Relaxed point defects in Ag2CdSnTe4 (I-4)

Each is one defect in a periodic cell, named by the atoms that it adds and removes. Nearby atoms may have rearranged, and its site needn't be the most stable one. Unless it was free, the lattice is the bulk crystal's, which may come from another functional.

Ag in place of one Te atom (Ag13Cd6Sn6Te23, charge -2, atomic moments summing to 0.6 μB), loosely relaxed in r2SCAN+rVV10:
48
Lattice="3.2328 -9.6984 -6.3763 3.2328 9.6984 -6.3763 9.6984 -3.2328 6.3763" pbc="T T T"
Te 8.382 -1.282 -10.692
Ag 6.491 -2.975 -9.681
Te 11.211 -1.424 -8.306
Te 8.071 -4.774 -8.129
Te 5.046 4.546 -7.966
Te 4.774 -1.719 -7.889
Ag 7.399 2.599 -7.714
Ag 9.745 -3.081 -6.612
Sn 6.368 0.275 -6.559
Sn 6.609 -6.474 -6.467
Sn 12.928 -0.194 -6.51
Ag 3.307 3.145 -6.275
Ag 3.416 9.36 -6.226
Sn 6.427 6.434 -6.102
Te 11.279 -4.791 -4.956
Te 8.035 -1.525 -4.999
Te 14.548 -1.816 -4.89
Te 11.315 1.406 -4.873
Te 8.276 4.529 -4.925
Te 8.078 -8.12 -4.801
Te 5.046 -4.825 -4.837
Te 4.65 1.42 -4.562
Ag 3.072 -6.294 -3.787
Ag 9.763 -6.476 -3.365
Cd 6.452 3.136 -3.258
Cd 6.61 -3.099 -3.167
Ag 9.612 -0.122 -3.243
Cd 13.01 2.925 -3.202
Cd 12.891 -3.335 -3.118
Ag 9.613 6.266 -3.134
Ag 3.061 -0.139 -2.892
Cd 6.219 -8.543 -2.511
Te 11.258 -8.089 -1.617
Te 8.232 -4.874 -1.648
Te 11.305 -1.574 -1.564
Te 8.118 1.528 -1.569
Te 11.437 4.727 -1.609
Te 4.834 -1.709 -1.487
Te 1.528 1.618 -1.445
Ag 6.663 -6.765 -0.336
Ag 12.882 -6.587 0.048
Sn 9.757 -3.268 0.033
Ag 6.493 -0.085 0.042
Sn 9.721 3.2 -0.023
Te 11.408 1.69 1.601
Te 11.333 -4.918 1.674
Te 8.067 -1.753 1.669
Cd 9.733 0.009 3.157

Ag in place of one Sn atom (Ag13Cd6Sn5Te24, charge -3), relaxed in r2SCAN+rVV10:
48
Lattice="3.2328 -9.6984 -6.3763 3.2328 9.6984 -6.3763 9.6984 -3.2328 6.3763" pbc="T T T"
Ag 6.423 -0.018 -12.655
Ag 6.362 -3.255 -9.576
Te 8.039 -4.781 -7.955
Te 4.92 -1.631 -7.96
Te 11.31 -1.649 -8.007
Te 4.909 4.83 -7.975
Te 8.035 1.629 -7.936
Sn 6.444 -6.417 -6.379
Ag 6.454 0.004 -6.389
Sn 12.902 -0.03 -6.387
Ag 9.644 3.187 -6.386
Ag 9.634 -3.155 -6.327
Ag 3.349 3.199 -6.335
Te 8.128 -8.059 -4.87
Te 11.256 -4.856 -4.835
Te 4.834 -4.811 -4.79
Te 8.09 -1.54 -4.795
Te 4.833 1.536 -4.785
Te 11.282 1.561 -4.762
Te 8.071 4.839 -4.758
Te 14.534 -1.558 -4.724
Te 4.844 8.035 -4.722
Ag 3.334 -6.473 -3.187
Ag 9.676 -6.454 -3.215
Cd 6.628 -3.213 -3.23
Ag 9.73 -0.129 -3.177
Ag 3.214 0.086 -3.17
Cd 6.309 3.176 -3.209
Ag 9.687 6.444 -3.2
Cd 6.428 -9.558 -3.15
Cd 12.975 -3.372 -3.144
Te 4.821 -1.623 -1.652
Te 8.142 1.591 -1.682
Te 11.266 -8.052 -1.585
Te 11.39 -1.607 -1.564
Te 11.288 4.857 -1.562
Te 8.114 -4.919 -1.517
Te 1.58 1.591 -1.521
Ag 12.966 -6.424 -0.094
Ag 6.496 -0.017 -0.1
Sn 3.252 -3.211 0.015
Sn 9.751 -3.23 -0.026
Sn 9.648 3.203 0.007
Te 11.33 1.594 1.524
Te 11.363 -4.818 1.604
Te 8.062 -1.657 1.571
Cd 9.71 -6.474 3.182
Cd 9.696 0.01 3.189

Ag in place of one Sn atom (Ag13Cd6Sn5Te24, charge -2, atomic moments summing to 0.7 μB), relaxed in r2SCAN+rVV10:
48
Lattice="3.2328 -9.6984 -6.3763 3.2328 9.6984 -6.3763 9.6984 -3.2328 6.3763" pbc="T T T"
Ag 6.425 -0.013 -12.652
Ag 6.361 -3.24 -9.566
Te 8.034 -4.782 -7.967
Te 4.889 -1.633 -7.951
Te 11.302 -1.64 -8.005
Te 4.911 4.806 -7.969
Te 8.051 1.625 -7.928
Sn 6.448 -6.429 -6.379
Ag 6.456 -0.002 -6.411
Sn 12.909 -0.027 -6.391
Ag 9.66 3.194 -6.386
Ag 9.63 -3.149 -6.341
Ag 3.337 3.189 -6.333
Te 8.138 -8.058 -4.87
Te 11.241 -4.86 -4.839
Te 4.836 -4.82 -4.792
Te 8.08 -1.513 -4.784
Te 4.845 1.507 -4.78
Te 11.288 1.567 -4.769
Te 8.081 4.846 -4.764
Te 14.543 -1.55 -4.724
Te 4.838 8.038 -4.723
Cd 6.434 -9.558 -3.173
Ag 3.344 -6.472 -3.181
Ag 9.68 -6.461 -3.207
Cd 12.972 -3.365 -3.18
Cd 6.597 -3.207 -3.223
Ag 9.743 -0.115 -3.175
Ag 3.213 0.081 -3.154
Cd 6.335 3.183 -3.216
Ag 9.686 6.448 -3.188
Te 8.143 1.586 -1.673
Te 11.272 -8.051 -1.584
Te 4.812 -1.624 -1.637
Te 11.386 -1.618 -1.571
Te 11.298 4.863 -1.566
Te 8.112 -4.909 -1.54
Te 1.581 1.589 -1.528
Ag 12.953 -6.429 -0.069
Ag 6.496 -0.021 -0.094
Sn 3.241 -3.219 0.021
Sn 9.736 -3.235 -0.019
Sn 9.661 3.212 -0.008
Te 11.337 1.601 1.539
Te 11.36 -4.816 1.606
Te 8.056 -1.658 1.573
Cd 9.716 -6.48 3.184
Cd 9.69 0.004 3.188

Cd in place of one Te atom (Ag12Cd7Sn6Te23, charge +2), relaxed in r2SCAN+rVV10:
48
Lattice="3.2328 -9.6984 -6.3763 3.2328 9.6984 -6.3763 9.6984 -3.2328 6.3763" pbc="T T T"
Ag 6.39 -3.189 -9.517
Te 8.007 -4.797 -7.968
Te 11.322 -1.728 -7.948
Te 4.919 -1.581 -7.876
Te 4.815 4.736 -7.892
Cd 7.344 2.835 -7.206
Sn 6.454 -6.504 -6.432
Ag 16.109 -3.244 -6.357
Sn 6.471 0.233 -6.424
Ag 3.321 -3.276 -6.319
Ag 9.612 -3.252 -6.339
Ag 3.195 3.154 -6.228
Te 8.075 -1.471 -4.892
Te 11.215 1.466 -4.852
Te 8.242 -7.928 -4.831
Te 11.281 -4.833 -4.8
Te 14.515 -1.636 -4.757
Te 7.96 4.774 -4.825
Te 4.801 8.038 -4.765
Te 4.941 -4.893 -4.729
Te 4.693 1.471 -4.642
Cd 6.948 -10.008 -3.647
Ag 3.03 -6.23 -3.42
Cd 12.843 3.149 -3.294
Cd 6.511 -3.083 -3.231
Ag 9.684 -0.111 -3.161
Ag 9.694 6.348 -3.17
Ag 9.81 -6.427 -3.121
Cd 12.901 -3.295 -3.102
Ag 3.057 -0.118 -3.082
Cd 6.325 3.118 -3.081
Te 8.148 -4.789 -1.689
Te 11.353 -8.045 -1.574
Te 4.838 -1.554 -1.573
Te 1.556 1.579 -1.566
Te 8.148 1.569 -1.625
Te 11.329 4.793 -1.584
Te 11.302 -1.594 -1.536
Sn 9.737 -9.715 -0.07
Sn 3.195 -3.177 -0.061
Sn 9.708 -3.232 0.035
Ag 6.531 0.009 -0.002
Sn 9.663 3.226 0.016
Ag 6.777 -6.154 0.204
Te 11.317 -4.908 1.578
Te 8.015 -1.698 1.618
Te 11.324 1.679 1.615
Cd 9.684 -0.008 3.144

Cd in place of one Te atom (Ag12Cd7Sn6Te23, charge -2), loosely relaxed in r2SCAN+rVV10:
48
Lattice="3.2328 -9.6984 -6.3763 3.2328 9.6984 -6.3763 9.6984 -3.2328 6.3763" pbc="T T T"
Te 7.928 -1.207 -10.84
Ag 6.358 -3.025 -9.46
Te 11.261 -1.602 -8.113
Te 8.058 -4.753 -8.048
Cd 8.208 2.153 -8.042
Te 4.869 4.752 -7.938
Te 4.765 -1.682 -7.661
Sn 6.506 -6.431 -6.451
Sn 6.434 0.338 -6.503
Ag 9.634 -3.108 -6.415
Ag 3.276 3.228 -6.251
Sn 12.912 -0.2 -6.246
Sn 6.274 6.448 -5.991
Te 8.251 -7.993 -4.957
Te 7.981 -1.478 -4.887
Te 11.093 1.509 -4.853
Te 8.154 4.518 -4.875
Te 4.942 -4.833 -4.778
Te 11.31 -4.727 -4.819
Te 14.775 -1.811 -4.676
Te 4.663 1.487 -4.607
Ag 3.124 -6.254 -3.402
Ag 9.782 -6.442 -3.269
Ag 9.528 6.325 -3.275
Cd 6.464 -3.045 -3.157
Ag 9.599 -0.117 -3.151
Cd 12.802 3.02 -3.195
Cd 6.412 3.113 -3.151
Cd 6.547 -9.268 -3.102
Ag 3.113 -0.186 -3.057
Cd 13.037 -3.321 -3.034
Te 8.233 -4.745 -1.733
Te 11.163 -8.132 -1.568
Te 11.35 -1.541 -1.564
Te 1.603 1.66 -1.626
Te 11.273 4.845 -1.641
Te 8.123 1.56 -1.509
Te 4.701 -1.735 -1.437
Ag 6.798 -6.299 -0.063
Ag 6.491 -0.163 -0.063
Sn 9.764 -3.204 0.017
Sn 9.682 3.283 0.028
Ag 12.773 -6.639 0.068
Te 8.05 -1.718 1.645
Te 11.361 1.741 1.631
Te 11.225 -4.936 1.655
Cd 9.65 0.085 3.156
Ag 9.742 -3.302 6.23

Sn in place of one Te atom (Ag12Cd6Sn7Te23, charge -1, atomic moments summing to 0.6 μB), relaxed in r2SCAN+rVV10:
48
Lattice="3.2328 -9.6984 -6.3763 3.2328 9.6984 -6.3763 9.6984 -3.2328 6.3763" pbc="T T T"
Ag 6.467 -0.011 -12.687
Ag 6.443 -3.183 -9.535
Te 11.322 -1.665 -8.051
Sn 8.181 1.908 -8.06
Te 8.053 -4.828 -7.977
Te 4.877 -1.653 -7.862
Te 4.812 4.797 -7.947
Sn 6.57 0.176 -6.501
Sn 6.491 -6.5 -6.397
Ag 9.701 -3.204 -6.404
Sn 12.905 -0.072 -6.392
Ag 3.247 3.184 -6.304
Sn 6.433 6.432 -6.348
Te 8.16 -8.095 -4.855
Te 11.217 1.562 -4.858
Te 4.886 -4.856 -4.817
Te 11.305 -4.841 -4.793
Te 8.069 -1.575 -4.842
Te 14.62 -1.567 -4.725
Te 4.782 1.487 -4.738
Te 8.068 4.869 -4.707
Te 4.857 8.064 -4.747
Cd 6.394 -9.587 -3.163
Ag 9.697 -6.468 -3.238
Ag 3.224 -6.313 -3.225
Cd 13.008 -3.286 -3.151
Cd 6.516 -3.207 -3.188
Ag 3.16 -0.082 -3.156
Ag 9.701 -0.072 -3.22
Cd 6.4 3.157 -3.188
Cd 12.849 3.166 -3.219
Te 11.25 -8.084 -1.598
Te 8.135 -4.886 -1.591
Te 4.805 -1.644 -1.582
Te 11.345 -1.586 -1.605
Te 1.61 1.573 -1.58
Te 8.146 1.571 -1.619
Te 11.318 4.859 -1.553
Ag 6.509 -0.059 -0.064
Ag 12.884 -6.509 -0.016
Ag 6.443 -6.349 0.031
Sn 9.738 -3.23 -0.034
Sn 9.686 3.225 0.009
Te 11.295 -4.879 1.592
Te 8.085 -1.666 1.577
Te 11.352 1.66 1.603
Ag 6.522 -3.262 3.192
Cd 9.699 0.01 3.185

Sn in place of one Ag atom (Ag11Cd6Sn7Te24, charge +3), relaxed in r2SCAN+rVV10:
48
Lattice="3.2328 -9.6984 -6.3763 3.2328 9.6984 -6.3763 9.6984 -3.2328 6.3763" pbc="T T T"
Ag 6.465 -3.266 -9.569
Te 4.893 -1.703 -7.957
Te 8.087 1.61 -7.964
Te 8.024 -4.812 -7.927
Te 11.35 -1.65 -7.943
Te 4.838 4.834 -7.935
Sn 6.51 -6.585 -6.437
Ag 9.703 -3.247 -6.392
Sn 6.336 -0.024 -6.296
Te 8.172 -8.035 -4.78
Te 4.857 -4.828 -4.82
Te 11.327 -4.841 -4.815
Te 8.091 -1.596 -4.835
Te 14.532 -1.647 -4.82
Te 11.208 1.574 -4.799
Te 4.832 7.988 -4.784
Te 4.798 1.633 -4.726
Te 8.138 4.845 -4.718
Cd 6.56 -9.765 -3.308
Sn 3.224 -6.464 -3.216
Ag 9.746 -6.413 -3.219
Ag 3.204 0.001 -3.202
Ag 9.642 -0.037 -3.202
Cd 6.53 -3.16 -3.076
Cd 6.465 3.236 -3.105
Cd 12.863 -3.313 -3.046
Te 11.325 -8.039 -1.655
Te 8.136 -4.896 -1.606
Te 11.248 -1.578 -1.596
Te 4.822 -1.529 -1.594
Te 1.608 1.572 -1.621
Te 8.13 1.58 -1.589
Te 11.312 4.883 -1.553
Sn 9.657 -9.575 -0.08
Ag 6.462 -6.401 -0.006
Ag 12.851 -6.442 -0.021
Sn 9.67 -3.22 0.011
Ag 12.901 -0.066 0.003
Ag 0.072 -0.032 0.001
Ag 6.499 0.008 -0.005
Sn 9.708 3.22 0.002
Sn 3.373 -3.203 0.058
Te 11.332 -4.808 1.587
Te 8.033 -1.645 1.597
Te 11.382 1.642 1.562
Cd 9.606 -6.405 3.09
Cd 9.718 -0.003 3.118
Ag 6.491 -3.232 3.216

Sn in place of one Cd atom (Ag12Cd5Sn7Te24, charge +2), relaxed in r2SCAN+rVV10:
48
Lattice="3.2328 -9.6984 -6.3763 3.2328 9.6984 -6.3763 9.6984 -3.2328 6.3763" pbc="T T T"
Ag 6.441 -3.237 -9.616
Te 8.052 -4.823 -7.973
Te 4.882 -1.664 -7.962
Te 11.343 -1.646 -7.972
Te 8.06 1.667 -7.991
Te 4.888 4.788 -7.99
Ag 9.739 -3.246 -6.386
Sn 6.544 -0.042 -6.426
Sn 12.929 -0.008 -6.369
Ag 9.713 3.187 -6.374
Ag 3.251 3.255 -6.37
Sn 6.381 6.501 -6.409
Sn 6.419 -6.546 -6.344
Te 8.133 -8.047 -4.775
Te 4.842 -4.865 -4.811
Te 8.13 -1.628 -4.79
Te 14.578 -1.593 -4.791
Te 4.837 1.571 -4.768
Te 11.303 1.586 -4.771
Te 8.113 4.871 -4.797
Te 4.809 8.082 -4.774
Te 11.268 -4.869 -4.741
Cd 6.488 -9.694 -3.179
Ag 3.244 -6.459 -3.238
Cd 6.477 -3.259 -3.181
Cd 12.943 -3.211 -3.176
Ag 9.721 -0.034 -3.216
Sn 6.473 3.241 -3.189
Ag 9.675 -6.454 -3.145
Ag 3.22 -0.022 -3.15
Te 11.268 -8.048 -1.574
Te 4.832 -1.621 -1.585
Te 11.298 -1.573 -1.556
Te 1.618 1.586 -1.622
Te 8.115 1.594 -1.602
Te 11.31 4.887 -1.614
Te 8.094 -4.874 -1.548
Ag 12.92 -6.474 -0.011
Sn 9.7 -3.227 0.021
Ag 6.43 0.01 -0.019
Sn 9.727 3.326 0.038
Te 11.367 -4.813 1.588
Te 8.023 -1.632 1.567
Te 11.298 1.622 1.574
Cd 9.722 -6.469 3.181
Ag 6.469 -3.223 3.19
Cd 9.636 0.007 3.201
Ag 9.69 -3.221 6.364

Cd in place of one Ag atom (Ag31Cd17Sn16Te64, charge +1), relaxed in r2SCAN+rVV10:
128
Lattice="0 -12.9312 -12.7527 -12.9312 0 -12.7527 12.9312 0 -12.7527" pbc="T T T"
Te 1.628 -11.335 -33.443
Ag -3.257 -9.725 -31.864
Te -1.653 -11.329 -30.275
Te 4.821 -11.346 -30.295
Te 1.656 -8.07 -30.277
Cd 0 -9.697 -28.665
Te -4.819 -11.335 -27.096
Te 1.652 -11.343 -27.092
Te 8.12 -11.346 -27.095
Te -1.652 -8.052 -27.09
Te 4.819 -8.062 -27.097
Te 1.643 -4.879 -27.097
Ag 0 -12.927 -25.5
Sn -9.67 -9.743 -25.533
Sn -3.229 -9.699 -25.496
Sn 3.227 -9.695 -25.496
Ag -6.459 -6.465 -25.506
Ag 0 -6.468 -25.499
Sn -3.23 -3.239 -25.503
Te 11.301 -11.337 -23.956
Te -8.033 -11.293 -23.912
Te -1.586 -11.29 -23.915
Te 4.872 -11.294 -23.924
Te -4.875 -8.103 -23.918
Te 1.584 -8.107 -23.913
Te 8.031 -8.109 -23.914
Te -1.591 -4.83 -23.92
Te 4.876 -4.825 -23.911
Te 1.587 -1.66 -23.914
Cd -3.228 -12.925 -22.315
Cd 3.229 -12.924 -22.315
Ag -6.45 -9.698 -22.316
Ag -0.004 -9.698 -22.317
Ag 6.442 -9.702 -22.319
Cd 12.928 -9.705 -22.319
Cd -3.228 -6.469 -22.315
Cd 3.227 -6.467 -22.315
Cd -9.667 -6.431 -22.279
Ag -0.005 -3.252 -22.318
Ag 6.464 -3.237 -22.312
Cd -3.272 -0.035 -22.273
Te -4.876 -11.289 -20.719
Te 1.584 -11.285 -20.723
Te 8.034 -11.287 -20.723
Te -8.037 -8.106 -20.726
Te -1.585 -8.109 -20.722
Te 4.875 -8.107 -20.721
Te 11.304 -8.067 -20.688
Te -4.88 -4.823 -20.731
Te 1.586 -4.826 -20.717
Te 8.052 -4.823 -20.71
Te -1.586 -1.661 -20.724
Te 4.88 -1.648 -20.709
Sn 0.002 -12.924 -19.131
Ag -9.676 -9.673 -19.117
Ag -3.23 -9.698 -19.13
Ag 3.23 -9.698 -19.131
Sn -6.456 -6.455 -19.12
Sn -0.004 -6.469 -19.131
Sn 6.455 -6.468 -19.127
Sn -12.886 -6.44 -19.093
Ag -3.241 -3.244 -19.125
Ag 3.23 -3.239 -19.124
Sn -6.478 -0.007 -19.116
Sn -0.045 -0.027 -19.094
Te -1.649 -11.341 -17.544
Te 4.816 -11.332 -17.539
Te -4.82 -8.063 -17.545
Te 1.648 -8.055 -17.548
Te 8.108 -8.051 -17.539
Te -8.115 -4.871 -17.542
Te -1.642 -4.873 -17.541
Te 4.821 -4.873 -17.535
Te 11.283 -4.883 -17.546
Te -4.819 -1.593 -17.543
Te 1.648 -1.586 -17.546
Te 8.11 -1.595 -17.54
Cd 0.002 -9.697 -15.963
Ag -3.243 -6.46 -15.952
Cd -6.465 -9.699 -15.941
Cd 6.465 -9.695 -15.937
Ag -9.691 -6.461 -15.932
Ag 3.228 -6.465 -15.944
Ag 9.697 -6.466 -15.939
Cd -6.465 -3.232 -15.941
Cd -0.001 -3.231 -15.939
Cd 6.468 -3.232 -15.939
Ag -3.244 -0.006 -15.933
Ag 3.231 0 -15.94
Te 1.641 -11.347 -14.361
Te -1.641 -8.05 -14.363
Te 4.818 -1.592 -14.35
Te 4.809 -8.049 -14.337
Te -4.82 -4.876 -14.345
Te 1.65 -4.875 -14.345
Te 8.115 -4.873 -14.348
Te -8.112 -1.589 -14.346
Te -1.644 -1.587 -14.343
Te 11.281 -1.591 -14.349
Sn -3.262 -9.656 -12.783
Ag -6.477 -6.458 -12.755
Ag -0.039 -6.437 -12.766
Sn -9.69 -3.244 -12.761
Sn -3.245 -3.22 -12.76
Ag -12.9 -0.022 -12.769
Ag -6.455 -0.009 -12.755
Ag 6.46 0 -12.755
Sn 3.229 -3.224 -12.75
Te 1.62 -8.066 -11.203
Te -1.594 -4.806 -11.157
Te 4.879 -4.826 -11.177
Te -4.879 -1.641 -11.154
Te 1.587 -1.635 -11.163
Te 8.048 -1.641 -11.174
Cd -3.27 -6.434 -9.605
Ag -0.006 -3.211 -9.564
Ag 6.46 -3.235 -9.571
Cd -9.663 -0.041 -9.605
Te 1.585 -4.803 -7.973
Te -1.589 -1.635 -7.961
Te 4.88 -1.639 -7.977
Ag -3.23 -3.232 -6.372
Ag 3.24 -3.219 -6.372
Sn -6.456 0.001 -6.374
Te 1.638 -1.592 -4.79
Cd 0 -3.235 -3.189
Ag -3.235 -0.003 -3.193
Ag 3.235 -0.009 -3.198

One Ag vacancy (Ag31Cd16Sn16Te64, charge -1), relaxed in r2SCAN+rVV10:
127
Lattice="0 -12.9312 -12.7527 -12.9312 0 -12.7527 12.9312 0 -12.7527" pbc="T T T"
Cd 3.159 -12.803 -34.992
Te 1.302 -11.18 -33.673
Ag 3.061 -9.81 -32.007
Sn 0.028 -12.919 -31.929
Sn 6.439 -12.93 -31.89
Te 4.769 -11.314 -30.356
Te -1.646 -11.348 -30.338
Te 1.629 -8.061 -30.337
Ag -3.214 -12.918 -28.706
Ag 3.245 -12.921 -28.706
Cd -0.01 -9.706 -28.739
Cd 6.441 -9.723 -28.7
Ag 3.196 -6.483 -28.715
Te 8.104 -11.359 -27.099
Te -4.817 -11.339 -27.104
Te 1.63 -11.346 -27.113
Te -1.638 -8.058 -27.11
Te 4.803 -8.062 -27.109
Te 1.635 -4.87 -27.108
Sn -3.23 -9.691 -25.513
Sn 3.221 -9.711 -25.513
Sn 9.696 -9.734 -25.472
Ag -0.001 -6.46 -25.492
Ag 6.45 -6.47 -25.5
Sn 3.201 -3.211 -25.493
Ag 12.824 -12.772 -25.339
Te -8.064 -11.302 -23.934
Te -1.596 -11.297 -23.926
Te 4.879 -11.282 -23.914
Te -4.881 -8.115 -23.914
Te 1.588 -8.113 -23.919
Te 8.054 -8.096 -23.929
Te -1.586 -4.811 -23.916
Te 4.866 -4.817 -23.928
Te 1.586 -1.584 -23.91
Te 11.417 -11.028 -23.723
Cd 9.806 -12.883 -22.38
Ag -6.508 -9.692 -22.314
Ag -0.009 -9.705 -22.318
Ag 6.503 -9.705 -22.308
Cd -3.235 -6.458 -22.321
Cd 3.239 -6.47 -22.311
Ag 0.01 -3.192 -22.323
Ag 6.452 -3.236 -22.303
Cd 9.765 -6.595 -22.238
Te 11.617 -8.23 -20.926
Te 8.079 -4.863 -20.757
Te 4.839 -1.607 -20.752
Te -4.896 -11.287 -20.727
Te 1.589 -11.29 -20.724
Te 8.108 -11.29 -20.732
Te -8.12 -8.119 -20.73
Te -1.596 -8.112 -20.723
Te 4.887 -8.114 -20.721
Te -4.886 -4.829 -20.715
Te 1.584 -4.82 -20.729
Te -1.603 -1.649 -20.706
Ag 9.858 -9.596 -19.259
Sn -6.497 -6.494 -19.153
Sn 12.889 -6.487 -19.18
Sn -0.016 -12.925 -19.136
Sn 6.488 -12.909 -19.149
Ag -3.252 -9.699 -19.111
Ag 3.243 -9.705 -19.108
Sn 0.008 -6.475 -19.135
Sn 6.485 -6.471 -19.136
Ag -9.704 -3.221 -19.097
Ag -3.238 -3.244 -19.097
Ag 3.247 -3.237 -19.12
Ag 9.678 -3.24 -19.123
Te 8.158 -8.091 -17.605
Te 11.276 -4.885 -17.555
Te 1.65 -1.589 -17.555
Te -1.644 -11.33 -17.535
Te 4.833 -11.344 -17.533
Te -4.839 -8.058 -17.537
Te 1.64 -8.067 -17.534
Te -8.113 -4.888 -17.54
Te -1.635 -4.893 -17.535
Te 4.831 -4.887 -17.544
Te -4.827 -1.584 -17.537
Te 8.1 -1.582 -17.548
Ag 9.678 -6.482 -15.953
Ag 3.214 -12.908 -15.926
Cd -0.005 -9.697 -15.892
Cd 6.484 -9.678 -15.948
Ag -3.225 -6.492 -15.926
Ag 3.214 -6.453 -15.927
Cd 0.02 -3.251 -15.932
Cd -6.472 -3.236 -15.939
Cd 6.464 -3.233 -15.939
Cd 12.899 -3.221 -15.933
Ag 9.716 -0.015 -15.929
Te -4.821 -4.881 -14.352
Te -8.123 -1.592 -14.351
Te -1.65 -1.606 -14.356
Te 1.641 -11.339 -14.302
Te -1.651 -8.061 -14.301
Te 4.821 -8.047 -14.347
Te 1.606 -4.928 -14.29
Te 8.116 -4.872 -14.342
Te 4.812 -1.597 -14.34
Te 11.319 -1.543 -14.288
Sn 3.221 -3.252 -12.756
Sn 9.703 -3.216 -12.754
Sn 3.221 -9.663 -12.72
Ag 6.453 -6.454 -12.726
Sn -3.219 -3.259 -12.739
Ag -6.468 -0.004 -12.745
Ag -0.008 -0.017 -12.746
Ag 6.475 -0.018 -12.721
Ag 0.1 -6.626 -12.587
Te -1.596 -4.884 -11.161
Te -4.881 -1.655 -11.172
Te 1.582 -1.657 -11.164
Te 4.838 -4.846 -11.142
Te 8.084 -1.63 -11.135
Te 1.502 -8.374 -10.968
Cd 3.113 -6.516 -9.622
Ag -0.019 -3.276 -9.576
Ag 6.455 -3.239 -9.571
Cd -3.248 -0.003 -9.561
Cd 3.231 -0.008 -9.57
Te -1.591 -1.651 -7.979
Te 4.879 -1.639 -7.962
Te 1.592 -4.818 -7.949
Te 1.626 -1.577 -4.781

Ag in place of one Cd atom (Ag33Cd15Sn16Te64, charge -1), relaxed in r2SCAN+rVV10:
128
Lattice="0 -12.9312 -12.7527 -12.9312 0 -12.7527 12.9312 0 -12.7527" pbc="T T T"
Cd -3.226 -12.93 -35.053
Cd 3.224 -12.92 -35.047
Ag 0.003 -9.7 -35.046
Te 1.583 -11.297 -33.446
Sn -6.456 -12.926 -31.88
Sn 6.461 -12.92 -31.869
Ag 3.207 -9.663 -31.85
Sn -0.048 -12.905 -31.841
Ag -3.198 -9.723 -31.845
Te 4.805 -11.34 -30.292
Te -1.609 -11.313 -30.238
Te 1.603 -8.096 -30.239
Ag -9.689 -12.929 -28.692
Ag -3.234 -12.92 -28.719
Cd -6.435 -9.692 -28.688
Ag 0.014 -9.728 -28.691
Cd 6.446 -9.696 -28.688
Ag -3.179 -6.486 -28.66
Ag 3.212 -6.488 -28.716
Cd 0.007 -3.247 -28.692
Te -4.803 -11.332 -27.085
Te 1.626 -11.313 -27.141
Te 8.114 -11.335 -27.099
Te -1.587 -8.113 -27.144
Te 4.806 -8.063 -27.089
Te 1.653 -4.887 -27.092
Ag -6.454 -12.921 -25.502
Ag 0.027 -12.897 -25.526
Sn -9.69 -9.692 -25.495
Sn 3.21 -9.75 -25.533
Sn 9.698 -9.7 -25.493
Sn -3.203 -9.646 -25.533
Ag -6.451 -6.459 -25.507
Ag -0.035 -6.486 -25.529
Ag 6.456 -6.475 -25.505
Sn -3.227 -3.237 -25.496
Sn 3.226 -3.238 -25.504
Ag 0.005 0.001 -25.496
Te -8.056 -11.295 -23.912
Te -1.594 -11.281 -23.934
Te 4.89 -11.288 -23.908
Te 11.348 -11.287 -23.908
Te -4.881 -8.107 -23.908
Te 1.601 -8.109 -23.942
Te 8.059 -8.099 -23.912
Te -1.577 -4.829 -23.918
Te 4.877 -4.824 -23.916
Te 1.595 -1.638 -23.908
Cd -3.222 -12.916 -22.33
Cd 3.236 -12.929 -22.324
Ag -6.47 -9.699 -22.315
Ag 0.005 -9.692 -22.337
Ag 6.475 -9.697 -22.311
Cd -9.692 -6.464 -22.308
Cd -3.231 -6.464 -22.318
Cd 3.227 -6.48 -22.33
Cd 9.715 -6.473 -22.299
Ag 0.005 -3.236 -22.316
Ag 6.466 -3.234 -22.315
Te -4.878 -11.291 -20.724
Te 1.589 -11.281 -20.728
Te 8.063 -11.279 -20.707
Te -8.052 -8.114 -20.711
Te -1.578 -8.107 -20.723
Te 4.888 -8.1 -20.723
Te 11.356 -8.097 -20.696
Te -4.879 -4.825 -20.716
Te 1.597 -4.827 -20.722
Te 8.056 -4.824 -20.718
Te -1.579 -1.65 -20.722
Te 4.886 -1.639 -20.716
Sn 0.007 -12.929 -19.132
Ag -3.234 -9.695 -19.13
Ag 3.242 -9.694 -19.13
Sn -12.87 -6.49 -19.096
Sn -6.473 -6.464 -19.125
Sn 0 -6.457 -19.128
Sn 6.482 -6.473 -19.115
Ag -9.691 -3.232 -19.126
Ag -3.23 -3.231 -19.125
Ag 3.23 -3.225 -19.121
Te -1.643 -11.338 -17.54
Te 4.833 -11.33 -17.537
Te -4.826 -8.059 -17.538
Te 1.647 -8.055 -17.543
Te 8.139 -8.048 -17.534
Te -8.112 -4.877 -17.53
Te -1.641 -4.868 -17.531
Te 4.828 -4.87 -17.544
Te 11.301 -4.885 -17.55
Te -4.827 -1.596 -17.538
Te 1.643 -1.58 -17.543
Te 8.113 -1.597 -17.547
Cd 0.004 -9.695 -15.936
Ag -3.239 -6.463 -15.938
Ag 3.235 -6.46 -15.941
Cd -6.468 -3.234 -15.936
Cd 0.002 -3.208 -15.933
Cd 6.48 -3.241 -15.934
Ag 3.23 0 -15.913
Ag 9.696 -0.004 -15.941
Te 8.137 -4.879 -14.351
Te 1.655 -11.337 -14.339
Te -1.647 -8.055 -14.34
Te 4.827 -8.054 -14.345
Te -4.82 -4.871 -14.333
Te 1.648 -4.867 -14.342
Te -8.108 -1.591 -14.334
Te -1.652 -1.571 -14.341
Te 4.833 -1.598 -14.344
Te 11.292 -1.593 -14.342
Sn -3.224 -3.22 -12.754
Ag 0.003 -6.461 -12.745
Sn 3.237 -3.224 -12.745
Ag 6.472 0.001 -12.747
Te 1.588 -8.107 -11.155
Te -1.592 -4.823 -11.162
Te 4.88 -4.828 -11.168
Te -4.875 -1.641 -11.16
Te 1.581 -1.634 -11.172
Te 8.061 -1.638 -11.16
Ag -0.002 -3.227 -9.569
Ag 6.465 -3.233 -9.565
Te 1.592 -4.811 -7.978
Te -1.586 -1.633 -7.971
Te 4.883 -1.635 -7.967
Ag -3.218 -3.24 -6.373
Te 1.649 -1.59 -4.786
